Relaxed structures from a DFT study of interstitial H near the interface of Si3N4 on Si(001)

They can include metastable forms and reference structures, such as a clean host or a free molecule. Learned potentials proposed many of the starting structures, and made any amorphous part.

A periodic cell (H37N144Si326, net moment 1 μB), relaxed in HSE06:
507
Lattice="11.5491 11.5491 0 -11.5491 11.5491 0 0.5542 0.4135 28.1478" pbc="T T T"
Si -4.991 8.95 0.021
Si 6.556 8.948 0.031
H -4.325 14.12 0.032
N 6.863 15.08 0.031
N -0.128 4.847 0.147
N -4.997 10.638 0.111
N 6.545 10.635 0.114
N -4.665 15.087 0.07
N -0.136 16.566 0.109
H 0.669 2.102 0.334
H 0.098 17.538 0.259
H 0.331 5.656 0.545
N -7.385 11.787 0.542
N 4.047 15.512 0.468
N -7.458 15.605 0.55
N 4.161 11.781 0.575
Si -1.837 12.007 0.801
Si 9.722 11.972 0.788
Si -1.837 20.003 0.948
Si -1.643 4.501 0.994
Si -1.828 8.471 0.965
Si -1.622 16.108 0.982
Si 2.489 15.051 1.147
Si -9.011 11.583 1.167
Si 5.647 15.368 1.214
Si 2.552 11.571 1.25
Si -5.862 15.388 1.268
Si 2.871 7.846 1.406
Si -5.907 11.428 1.396
Si 5.65 11.424 1.407
Si 2.825 19.331 1.359
Si 2.614 3.966 1.501
Si -6.329 7.852 1.557
Si 5.247 7.864 1.592
Si -1.617 2.343 2.24
Si -1.59 13.923 2.221
Si -1.753 6.379 2.357
Si 2.14 17.255 2.352
Si -1.764 17.944 2.379
Si -5.647 5.827 2.511
Si -1.91 10.209 2.486
Si 9.65 10.193 2.471
Si 2.245 5.958 2.644
Si -9.366 9.724 2.582
Si 2.188 9.727 2.631
Si -9.302 13.505 2.597
Si -5.564 13.475 2.591
Si 5.986 13.481 2.578
Si -5.627 17.398 2.569
Si 2.27 13.404 2.712
Si -5.822 9.703 2.928
Si 5.746 9.714 2.952
Si -3.517 13.723 3.736
Si 8.019 13.712 3.743
Si 0.199 17.63 3.706
Si 0.209 2.183 3.775
Si -3.651 6.067 3.771
Si 0.167 6.112 3.775
Si 0.102 9.916 3.788
Si 0.199 13.725 3.793
Si -3.639 17.632 3.807
Si 0.115 21.46 3.767
Si 3.982 17.35 3.89
Si -3.717 9.872 3.959
Si 7.853 9.873 3.965
Si -7.449 13.512 4.023
Si 4.091 5.9 4.062
Si 4.149 13.512 4.066
Si -7.694 9.774 4.225
Si 3.879 9.789 4.257
Si -3.612 4.096 5.12
Si 0.187 4.129 5.124
Si -3.613 15.644 5.13
Si 0.186 15.684 5.116
Si 0.183 19.504 5.144
Si 0.178 0.258 5.188
Si -3.684 7.907 5.243
Si 0.162 7.982 5.191
Si -3.647 11.839 5.238
Si 0.168 11.807 5.209
Si 7.905 11.835 5.247
Si 7.88 7.922 5.269
Si -7.493 15.495 5.32
Si 4.056 15.509 5.308
Si 3.961 19.281 5.314
Si 4.019 7.807 5.438
Si -7.542 11.715 5.489
Si 4.021 11.72 5.521
Si -1.717 4.081 6.526
Si -1.714 15.629 6.527
Si 2.071 4.056 6.575
Si -5.61 7.863 6.598
Si -1.746 7.896 6.583
Si 2.033 7.886 6.647
Si -1.735 11.754 6.616
Si 9.828 11.759 6.607
Si -5.52 15.595 6.577
Si 2.069 15.604 6.567
Si 6.028 15.606 6.566
Si -1.714 19.439 6.569
Si 2.035 19.42 6.614
Si 5.993 7.902 6.676
Si -9.529 11.774 6.689
Si -5.535 11.766 6.685
Si 2.019 11.779 6.701
Si 6.028 11.764 6.709
Si -1.729 2.175 7.928
Si -1.734 5.972 7.946
Si -1.731 13.723 7.93
Si -1.729 17.521 7.944
Si 2.045 2.174 7.992
Si -5.575 5.957 7.962
Si 2.061 5.956 7.972
Si 5.98 5.952 7.975
Si -9.473 9.791 7.977
Si -5.574 9.782 7.971
Si -1.744 9.801 7.976
Si 2.071 9.802 8.001
Si 6.003 9.808 8.03
Si 9.823 9.799 7.964
Si -5.561 13.715 7.996
Si 2.045 13.729 7.996
Si 5.989 13.727 7.993
Si 2.061 17.505 7.962
Si -3.659 5.969 9.318
Si 0.166 5.952 9.345
Si 4.017 5.976 9.294
Si -7.523 9.792 9.306
Si -3.669 9.765 9.35
Si 4.027 9.797 9.325
Si -7.535 13.721 9.301
Si -3.632 13.718 9.33
Si 4.015 13.723 9.301
Si 7.919 13.724 9.329
Si -3.651 17.514 9.324
Si 0.17 17.499 9.342
Si 4.015 17.524 9.287
Si 0.145 2.169 9.357
Si 0.169 9.77 9.371
Si 7.915 9.776 9.373
Si 0.143 13.719 9.358
Si 0.181 21.315 9.36
Si 0.174 0.194 10.634
Si -7.527 11.75 10.598
Si 0.169 11.747 10.64
Si -3.656 11.752 10.615
Si 4.021 11.756 10.607
Si 7.906 11.764 10.626
Si -3.664 4.088 10.723
Si 0.171 4.079 10.748
Si 4.003 4.087 10.686
Si -3.677 7.839 10.744
Si 7.879 7.837 10.749
Si 4.019 7.862 10.709
Si -3.662 15.632 10.726
Si 0.17 15.628 10.748
Si 4.003 15.638 10.685
Si 4.019 19.412 10.7
Si 0.181 7.834 10.755
Si 0.182 19.383 10.751
Si -5.598 11.786 11.928
Si 5.954 11.787 11.931
Si -1.749 11.685 11.975
Si 9.811 11.691 11.98
Si -9.439 11.767 11.959
Si 2.107 11.768 11.966
Si -5.631 15.647 12.048
Si 5.917 15.647 12.047
Si -1.747 4.088 12.095
Si 2.115 4.093 12.1
Si -5.63 7.84 12.102
Si -1.752 7.797 12.111
Si 2.122 7.841 12.127
Si 5.923 7.841 12.106
Si -1.747 15.633 12.098
Si 2.115 15.641 12.098
Si -1.747 19.344 12.114
Si 2.123 19.39 12.122
Si -5.568 9.88 13.278
Si 2.077 9.866 13.334
Si 5.98 9.881 13.281
Si -1.74 13.62 13.272
Si 9.813 13.626 13.274
Si -5.665 13.687 13.317
Si 5.884 13.688 13.317
Si 2.077 21.415 13.328
Si 2.15 2.114 13.354
Si -1.75 9.769 13.358
Si 9.797 9.769 13.357
Si 2.148 13.665 13.357
Si -1.746 5.931 13.596
Si 2.141 5.94 13.605
Si 5.883 5.922 13.565
Si -1.746 17.477 13.598
Si 2.142 17.489 13.602
Si 5.883 17.472 13.563
Si -3.694 13.577 14.53
Si 7.857 13.577 14.527
Si 0.184 2.033 14.594
Si -7.5 10.025 14.567
Si 4.049 10.023 14.574
Si 0.18 13.576 14.595
Si -3.683 9.744 14.678
Si 7.864 9.744 14.681
Si 0.162 9.782 14.715
Si 0.161 21.332 14.709
Si -7.522 13.747 14.792
Si 4.026 13.747 14.792
Si -3.736 5.851 14.922
Si -3.736 17.399 14.924
Si 0.213 5.93 14.987
Si 0.214 17.475 14.985
Si 4.026 5.927 15.116
Si 4.026 17.476 15.112
Si -3.698 11.725 15.92
Si 7.848 11.728 15.92
Si -7.433 8.221 15.965
Si 4.115 8.22 15.975
Si 0.097 11.728 16.02
Si 11.643 11.729 16.012
Si 0.171 3.795 16.097
Si -3.774 7.872 16.147
Si 7.769 7.871 16.148
Si -7.535 11.829 16.121
Si 4.012 11.831 16.125
Si -3.686 15.292 16.081
Si 0.169 15.34 16.097
Si 7.863 15.292 16.077
Si 0.29 7.982 16.247
Si 0.287 19.529 16.237
Si -7.553 15.356 16.573
Si 3.995 15.356 16.572
H -1.932 9.809 17.127
H 9.615 9.806 17.122
Si -1.754 3.151 17.275
Si -1.804 8.318 17.305
Si -1.861 12.228 17.279
Si 9.687 12.229 17.275
Si -1.753 14.697 17.28
Si -1.807 19.864 17.297
Si 2.355 8.677 17.399
Si -5.52 11.699 17.379
Si 6.027 11.704 17.382
Si -9.559 11.784 17.387
Si 1.993 11.783 17.398
Si 2.351 20.224 17.383
Si -5.646 8.528 17.455
Si 5.901 8.53 17.466
Si -5.382 14.761 17.645
Si 6.167 14.763 17.643
Si 1.811 3.307 17.727
Si 1.81 14.851 17.727
N -5.466 10.13 18.164
N 6.082 10.134 18.166
N -9.444 10.239 18.239
N 2.116 10.243 18.257
N -5.268 13.096 18.447
N 1.626 1.637 18.464
N 6.276 13.1 18.451
N 1.632 13.185 18.474
N 2.768 18.973 18.529
N 2.773 7.43 18.55
N -5.905 7.37 18.724
N 5.646 7.383 18.747
H -5.174 6.669 18.797
H 6.386 6.695 18.838
N -1.745 3.992 18.861
N 1.34 4.52 18.936
H 0.041 7.192 18.887
H -4.728 10.092 18.875
H 6.819 10.099 18.879
N -1.742 15.531 18.871
N -4.899 15.872 18.946
N 6.649 15.88 18.938
N 1.336 16.061 18.934
H 0.035 18.729 18.866
N 4.02 5.091 19.432
Si 4.176 6.824 19.416
N -0.403 9.879 19.429
Si -1.605 11.144 19.392
Si 9.934 11.136 19.385
N 4.017 16.636 19.423
Si 4.172 18.371 19.394
N -0.416 21.419 19.422
Si 1.36 7.33 19.54
Si 1.354 18.87 19.516
Si -1.711 8.707 19.614
Si -1.725 20.248 19.605
Si -3.322 4.063 19.662
Si -0.218 4.238 19.744
Si -3.322 15.599 19.668
Si 1.256 10.142 19.79
Si -0.216 15.782 19.755
Si 1.246 21.685 19.77
Si 0.785 1.354 20.027
Si 0.794 12.909 20.041
N -2.776 10.068 20.122
N 8.758 10.058 20.11
N -0.863 12.41 20.211
N 10.678 12.396 20.213
Si -5.131 13.231 20.205
Si 6.413 13.24 20.211
Si -6.179 15.838 20.189
Si 5.371 15.845 20.182
Si 2.472 4.888 20.258
Si 2.472 16.433 20.253
H -1.484 13.186 20.406
H 10.06 13.176 20.406
N 1.632 20.267 20.53
N 0.496 2.91 20.634
N 1.641 8.725 20.553
N -3.722 14.157 20.61
N 7.822 14.171 20.605
N -6.444 14.24 20.692
N 5.104 14.252 20.698
N 0.513 14.465 20.655
N 1.743 6.324 20.816
N -9.948 11.522 20.777
N 1.603 11.53 20.801
N 1.738 17.869 20.796
H -7.527 10.229 20.854
H 3.998 10.243 20.877
N -2.231 7.756 20.986
H -5.388 8.659 21.028
H 6.112 8.674 21.018
N -2.258 19.291 20.971
N -3.152 5.046 21.077
N -3.159 16.58 21.081
N 4.153 7.148 21.194
N 4.151 18.707 21.166
N -0.598 5.053 21.254
N -0.601 16.599 21.263
Si 2.579 7.709 21.536
N -5.551 12.099 21.487
N 5.991 12.113 21.501
Si 2.573 19.254 21.508
H -5.027 5.783 21.593
Si -3.174 9.21 21.599
Si 8.341 9.194 21.578
H -5.035 17.319 21.615
Si -1.945 6.142 21.679
N -4.901 9.216 21.726
N 6.617 9.226 21.708
N -5.774 16.632 21.67
N 5.781 16.648 21.654
Si -1.958 17.682 21.675
N 3.088 4.354 21.801
N 3.091 15.919 21.803
N -7.545 10.377 21.862
N 3.992 10.396 21.885
Si -0.303 3.476 22.022
Si -0.297 15.024 22.04
Si -3.244 15.122 21.99
Si 8.305 15.135 21.982
Si -6.66 13.322 22.141
Si 4.275 5.674 22.219
Si -8.891 11.444 22.197
Si 2.658 11.471 22.227
Si 4.885 13.34 22.153
Si 4.283 17.244 22.199
Si -5.835 10.562 22.275
Si 5.703 10.573 22.284
N -8.373 13.094 22.347
N -1.766 2.76 22.36
N 3.172 13.122 22.356
N -1.76 14.308 22.372
H 0.07 8.708 22.488
H 0.031 20.264 22.462
H 10.944 11.532 22.728
Si 2.503 3.077 22.815
H -0.512 11.568 22.812
Si 2.505 14.652 22.828
N -0.259 19.48 23.033
N -0.224 7.928 23.062
N 2.416 8.062 23.123
N 2.407 19.576 23.099
N 0.82 3.044 23.188
N -2.557 9.528 23.229
N 8.936 9.501 23.214
N 0.823 14.585 23.215
N -2.263 6.407 23.412
N -2.285 17.946 23.405
N -9.487 10.769 23.736
N 10.836 11.472 23.738
N -3.546 15.336 23.701
N 8.001 15.342 23.692
Si -1.716 8.068 23.83
N 2.101 10.837 23.801
N -0.646 11.526 23.819
N 8.206 12.474 23.839
N -6.088 13.564 23.79
N 5.436 13.572 23.814
Si -1.753 19.605 23.808
N 4.209 5.894 23.931
N -3.311 12.474 23.853
Si -2.432 13.947 23.897
Si 9.103 13.936 23.879
N 4.224 17.483 23.905
Si 1.092 18.941 23.912
Si 1.123 7.404 23.959
N -5.489 10.803 23.988
N 6.051 10.808 23.998
N 1.357 17.306 24.092
N 1.376 5.768 24.152
Si 9.187 11.044 24.15
Si -2.304 11.067 24.181
H 4.426 19.456 24.239
H 4.422 7.907 24.274
Si 2.666 9.245 24.312
Si 2.656 20.759 24.284
N 3.087 3.474 24.356
Si -4.948 12.409 24.426
Si 6.579 12.418 24.438
N 3.082 15.065 24.37
Si -3.153 5.307 24.469
H 0.609 16.794 24.549
Si -3.167 16.855 24.477
H 0.618 5.26 24.606
N -7.256 8.816 24.672
N 4.295 8.818 24.701
Si 2.834 16.739 24.74
Si 0.741 23.003 24.672
Si 0.429 2.704 24.801
Si 2.829 5.13 24.773
Si 0.812 11.542 24.777
Si 0.444 14.292 24.842
N -4.501 6.276 24.884
N -4.523 17.811 24.898
N -1.276 2.473 25.049
Si 5.482 5.591 25.032
Si -7.071 14.301 25.045
Si 5.495 17.179 25.011
N -1.263 14.065 25.068
Si 4.465 14.334 25.067
N 1.413 8.436 25.331
Si -5.985 9.747 25.27
Si 5.554 9.763 25.288
N 1.386 19.954 25.296
N 1.291 1.381 25.361
N 1.303 13.036 25.539
N -1.481 19.913 25.531
N -1.439 8.394 25.553
N 8.779 10.806 25.829
N -6.311 15.633 25.81
N 5.23 15.683 25.786
N 0.393 4.048 25.872
N -2.73 10.826 25.855
N 0.399 15.627 25.912
N -2.431 4.861 26
N -2.437 16.431 26.012
N 0.287 22.226 26.086
Si -1.241 3.691 26.223
N 0.359 10.717 26.15
N -4.958 12.542 26.169
N 6.579 12.549 26.181
N -7.621 13.187 26.235
Si 0.084 20.549 26.219
N -4.553 8.822 26.273
N 6.961 8.817 26.286
Si 0.123 9.042 26.264
Si 8.8 9.198 26.338
N 3.931 13.274 26.317
Si -1.244 15.269 26.252
Si 6.737 7.048 26.445
Si -4.769 7.058 26.436
Si -2.719 9.215 26.353
N 2.82 5.155 26.534
N -6.76 10.535 26.534
N 4.754 10.574 26.526
N 2.816 16.885 26.481
N 5.163 6.476 26.557
N 5.199 18.063 26.555
Si -9.253 13.045 26.749
Si 2.315 13.271 26.948
H -7.5 10.014 26.98
H 4.026 10.044 26.981
Si -3.537 11.931 27.025
Si 8.002 11.918 27.018
Si -6.484 12.147 26.98
Si 5.044 12.177 27.002
Si 4.452 5.007 27.102
Si 4.443 16.612 27.064
Si 1.424 4.403 27.194
Si 1.423 16.121 27.162
H -1.307 3.225 27.613
H -1.303 14.801 27.639
N 1.848 2.83 27.747
Si -2.957 5.068 27.667
N -3.745 6.571 27.681
Si -2.962 16.638 27.681
N -3.788 18.122 27.697
Si 0.451 11.084 27.828
Si 0.446 22.557 27.773
N -9.478 11.727 27.896
N 9.054 12.835 27.885
N -2.512 12.869 27.902
N 2.078 14.74 27.945
N 8.833 8.989 28.049
N 0.051 9.267 28.028
N 2.036 11.899 28.014
N 0.036 20.76 27.985
H -3.159 7.306 28.063
H 2.984 8.296 28.133
N -2.707 8.994 28.062
H 7.739 14.523 28.122
H -3.2 18.862 28.069
H 3.004 19.902 28.073
